Relaxed structures: P63/mmc C(0001) on P21/c As2S3(010)

18 cells of C(0001) on 2 of As2S3(010), with [1-100] along [100]; the film is strained by +3.8% and +0.1% in the plane and +0.4% along its normal. The learned potential PET-MAD placed the film on the substrate, for up to three pairs of terminations. DFT then relaxed up to 6 Å on each side of the interface, with the rest of the substrate held and the rest of the film rigid, and the same atoms of each slab alone.

The interface (As32C144S48), relaxed in r2SCAN+rVV10:
224
Lattice="4.2578 0 0 -0.1768 22.9432 0 0 0 44.8" pbc="T T F"
S 0.108 9.723 6.91
S 0.019 21.195 6.91
S 0.158 4.653 7.005
S 0.07 16.124 7.005
As 1.598 11.314 7.586
As 1.51 22.785 7.586
As 1.663 3.079 7.686
As 1.574 14.551 7.686
S 2.47 7.175 7.91
S 2.381 18.647 7.91
S 0.378 1.438 8.632
S 0.289 12.909 8.632
As 3.77 5.612 8.946
As 3.75 8.818 8.888
As 3.682 17.084 8.946
As 3.661 20.289 8.888
S 2.23 10.385 9.535
S 2.141 21.856 9.535
S 2.284 4.006 9.66
S 2.195 15.477 9.66
S 2.025 7.484 11.717
S 1.936 18.955 11.717
S 2.08 1.14 11.897
S 1.991 12.611 11.897
As 0.55 5.888 12.447
As 0.462 17.359 12.447
As 0.57 2.692 12.571
As 0.482 14.164 12.571
S 3.926 10.07 12.715
S 3.838 21.542 12.715
S 1.842 4.334 13.55
S 1.753 15.806 13.55
As 2.655 8.428 13.694
As 2.566 19.9 13.694
As 2.724 0.152 13.818
As 2.635 11.623 13.818
S 4.164 6.875 14.368
S 4.076 18.347 14.368
S 4.198 1.748 14.548
S 4.109 13.22 14.548
S -0.028 9.724 16.522
S -0.117 21.195 16.522
S 0.005 4.596 16.702
S -0.084 16.068 16.702
As 1.446 11.32 17.252
As 1.357 22.791 17.252
As 1.515 3.043 17.376
As 1.426 14.515 17.376
S 2.328 7.137 17.519
S 2.239 18.609 17.519
S 0.243 1.401 18.355
S 0.155 12.873 18.355
As 3.599 8.779 18.498
As 3.511 20.251 18.498
As 3.619 5.584 18.622
As 3.531 17.056 18.622
S 2.09 10.332 19.172
S 2.001 21.804 19.172
S 2.145 3.988 19.352
S 2.057 15.46 19.352
S 1.834 7.55 21.469
S 1.752 19.011 21.481
S 1.902 1.081 21.576
S 1.791 12.552 21.582
As 0.387 5.907 22.134
As 0.409 2.685 22.168
As 0.305 14.157 22.177
As 0.296 17.375 22.151
S 3.759 10.072 22.545
S 3.675 21.534 22.538
S 1.669 4.327 23.181
S 1.58 15.794 23.189
As 2.478 8.417 23.47
As 2.396 19.884 23.479
As 2.556 0.213 23.559
As 2.444 11.682 23.561
S 3.96 6.806 24.089
S 3.881 18.279 24.109
S 4.03 1.835 24.169
S 3.908 13.304 24.169
C 1.152 0.04 27.349
C 2.575 0.038 27.347
C 2.536 5.135 27.347
C 1.095 7.685 27.342
C 2.518 7.684 27.34
C 0.38 8.959 27.327
C 3.215 8.96 27.325
C 1.077 10.235 27.325
C 2.5 10.235 27.325
C 0.362 11.51 27.338
C 3.197 11.512 27.336
C 2.48 12.786 27.349
C 0.32 16.608 27.345
C 3.155 16.608 27.347
C 1.015 17.884 27.344
C 2.438 17.881 27.343
C 0.3 19.158 27.344
C 3.135 19.157 27.343
C 0.996 20.433 27.334
C 2.419 20.432 27.332
C 0.281 21.707 27.334
C 3.116 21.708 27.336
C 0.436 1.313 27.359
C 3.271 1.313 27.358
C 1.132 2.589 27.357
C 2.554 2.587 27.355
C 0.415 3.862 27.35
C 3.25 3.861 27.35
C 1.113 5.136 27.35
C 0.398 6.41 27.354
C 3.233 6.41 27.355
C 1.058 12.786 27.352
C 0.342 14.06 27.36
C 3.177 14.061 27.362
C 1.037 15.335 27.356
C 2.46 15.332 27.354
C 3.147 3.871 30.748
C 1.008 5.145 30.746
C 3.843 5.146 30.748
C 1.705 6.421 30.747
C 3.128 6.42 30.745
C 0.99 7.695 30.744
C 3.825 7.695 30.743
C 1.687 8.97 30.74
C 3.109 8.969 30.741
C 0.97 10.243 30.74
C 3.805 10.244 30.74
C 1.667 11.519 30.741
C 3.09 11.518 30.742
C 0.952 12.793 30.745
C 3.786 12.794 30.744
C 1.647 14.068 30.745
C 3.07 14.068 30.747
C 0.931 15.342 30.748
C 3.766 15.343 30.746
C 1.627 16.618 30.746
C 3.051 16.617 30.748
C 0.911 17.891 30.748
C 3.746 17.893 30.747
C 1.607 19.167 30.747
C 3.03 19.166 30.748
C 0.891 20.441 30.748
C 3.725 20.441 30.748
C 3.01 21.715 30.749
C 1.047 0.046 30.751
C 3.883 0.048 30.752
C 1.743 1.322 30.752
C 3.166 1.321 30.752
C 1.028 2.596 30.75
C 3.862 2.597 30.752
C 1.724 3.872 30.751
C 1.587 21.717 30.751
C 1.267 0.041 34.125
C 2.69 0.041 34.125
C 0.551 1.315 34.125
C 3.386 1.316 34.125
C 1.247 2.591 34.125
C 2.671 2.59 34.125
C 0.532 3.865 34.125
C 3.366 3.865 34.125
C 1.227 5.14 34.125
C 2.651 5.139 34.125
C 0.512 6.414 34.125
C 3.346 6.415 34.125
C 1.208 7.689 34.125
C 2.631 7.688 34.125
C 0.492 8.963 34.125
C 3.327 8.964 34.125
C 1.188 10.238 34.125
C 2.612 10.238 34.125
C 0.473 11.512 34.125
C 3.307 11.513 34.125
C 1.169 12.788 34.125
C 2.592 12.787 34.125
C 0.453 14.062 34.125
C 3.287 14.062 34.125
C 1.149 15.337 34.125
C 2.572 15.336 34.125
C 0.434 16.611 34.125
C 3.268 16.611 34.125
C 1.129 17.886 34.125
C 2.553 17.885 34.125
C 0.414 19.16 34.125
C 3.248 19.161 34.125
C 1.11 20.435 34.125
C 2.533 20.435 34.125
C 0.394 21.709 34.125
C 3.229 21.71 34.125
C 1.223 0.062 37.668
C 4.057 0.062 37.668
C 1.918 1.337 37.668
C 3.342 1.336 37.668
C 1.203 2.611 37.668
C 4.037 2.612 37.668
C 1.899 3.886 37.668
C 3.322 3.886 37.668
C 1.184 5.16 37.668
C 4.018 5.161 37.668
C 1.879 6.436 37.668
C 3.303 6.435 37.668
C 1.164 7.71 37.668
C 3.998 7.71 37.668
C 1.859 8.985 37.668
C 3.283 8.984 37.668
C 1.144 10.259 37.668
C 3.978 10.259 37.668
C 1.84 11.534 37.668
C 3.264 11.533 37.668
C 1.125 12.808 37.668
C 3.959 12.809 37.668
C 1.82 14.083 37.668
C 3.244 14.083 37.668
C 1.105 15.357 37.668
C 3.939 15.358 37.668
C 1.801 16.633 37.668
C 3.224 16.632 37.668
C 1.085 17.907 37.668
C 3.92 17.907 37.668
C 1.781 19.182 37.668
C 3.204 19.181 37.668
C 1.066 20.456 37.668
C 3.9 20.456 37.668
C 1.761 21.731 37.668
C 3.185 21.73 37.668

The strained slab of P63/mmc C(0001) alone (C144), relaxed in r2SCAN+rVV10:
144
Lattice="4.2578 0 0 -0.1768 22.9432 0 0 0 24" pbc="T T F"
C 1.162 0.048 6.921
C 2.584 0.05 6.921
C 0.444 1.32 6.922
C 3.279 1.326 6.919
C 1.137 2.597 6.919
C 2.56 2.597 6.92
C 0.42 3.87 6.92
C 3.255 3.874 6.917
C 1.116 5.146 6.918
C 2.539 5.147 6.92
C 0.402 6.42 6.921
C 3.237 6.422 6.92
C 1.098 7.696 6.918
C 2.521 7.696 6.921
C 0.381 8.97 6.919
C 3.216 8.973 6.917
C 1.077 10.246 6.918
C 2.501 10.247 6.921
C 0.363 11.521 6.921
C 3.198 11.522 6.919
C 1.06 12.797 6.92
C 2.482 12.796 6.921
C 0.343 14.071 6.92
C 3.179 14.071 6.919
C 1.042 15.346 6.918
C 2.465 15.345 6.921
C 0.326 16.619 6.922
C 3.161 16.621 6.921
C 1.023 17.895 6.92
C 2.446 17.895 6.922
C 0.306 19.169 6.922
C 3.142 19.171 6.92
C 1.002 20.445 6.92
C 2.424 20.443 6.92
C 0.284 21.718 6.921
C 3.12 21.718 6.919
C 0.986 0.07 10.337
C 3.821 0.069 10.338
C 1.681 1.346 10.335
C 3.103 1.341 10.336
C 0.963 2.618 10.336
C 3.799 2.617 10.336
C 1.66 3.893 10.339
C 3.083 3.89 10.338
C 0.944 5.168 10.335
C 3.779 5.166 10.336
C 1.641 6.443 10.337
C 3.064 6.441 10.339
C 0.924 7.716 10.34
C 3.76 7.715 10.341
C 1.623 8.99 10.336
C 3.045 8.989 10.336
C 0.909 10.265 10.338
C 3.744 10.264 10.337
C 1.603 11.542 10.34
C 3.026 11.536 10.339
C 0.886 12.815 10.337
C 3.722 12.812 10.337
C 1.583 14.09 10.336
C 3.005 14.085 10.337
C 0.866 15.364 10.338
C 3.7 15.362 10.337
C 1.561 16.641 10.336
C 2.985 16.636 10.334
C 0.845 17.915 10.337
C 3.681 17.912 10.337
C 1.544 19.188 10.336
C 2.966 19.185 10.337
C 0.83 20.463 10.335
C 3.664 20.46 10.335
C 1.526 21.739 10.335
C 2.95 21.735 10.334
C 1.145 0.053 13.755
C 2.568 0.052 13.755
C 0.43 1.327 13.755
C 3.264 1.328 13.755
C 1.125 2.602 13.755
C 2.549 2.602 13.755
C 0.41 3.876 13.755
C 3.244 3.877 13.755
C 1.106 5.152 13.755
C 2.529 5.151 13.755
C 0.39 6.425 13.755
C 3.225 6.426 13.755
C 1.086 7.701 13.755
C 2.509 7.7 13.755
C 0.371 8.975 13.755
C 3.205 8.975 13.755
C 1.066 10.25 13.755
C 2.49 10.249 13.755
C 0.351 11.524 13.755
C 3.185 11.525 13.755
C 1.047 12.799 13.755
C 2.47 12.799 13.755
C 0.331 14.073 13.755
C 3.166 14.074 13.755
C 1.027 15.348 13.755
C 2.45 15.348 13.755
C 0.312 16.622 13.755
C 3.146 16.623 13.755
C 1.007 17.898 13.755
C 2.431 17.897 13.755
C 0.292 19.172 13.755
C 3.126 19.172 13.755
C 0.988 20.447 13.755
C 2.411 20.446 13.755
C 0.272 21.721 13.755
C 3.107 21.722 13.755
C 1.101 0.073 17.297
C 3.935 0.074 17.297
C 1.796 1.349 17.297
C 3.22 1.348 17.297
C 1.081 2.623 17.297
C 3.916 2.623 17.297
C 1.777 3.898 17.297
C 3.2 3.897 17.297
C 1.062 5.172 17.297
C 3.896 5.173 17.297
C 1.757 6.447 17.297
C 3.181 6.447 17.297
C 1.042 7.721 17.297
C 3.876 7.722 17.297
C 1.738 8.997 17.297
C 3.161 8.996 17.297
C 1.022 10.271 17.297
C 3.857 10.271 17.297
C 1.718 11.546 17.297
C 3.142 11.545 17.297
C 1.003 12.82 17.297
C 3.837 12.82 17.297
C 1.698 14.095 17.297
C 3.122 14.094 17.297
C 0.983 15.369 17.297
C 3.817 15.37 17.297
C 1.679 16.644 17.297
C 3.102 16.644 17.297
C 0.964 17.918 17.297
C 3.798 17.919 17.297
C 1.659 19.194 17.297
C 3.083 19.193 17.297
C 0.944 20.468 17.297
C 3.778 20.468 17.297
C 1.639 21.743 17.297
C 3.063 21.742 17.297
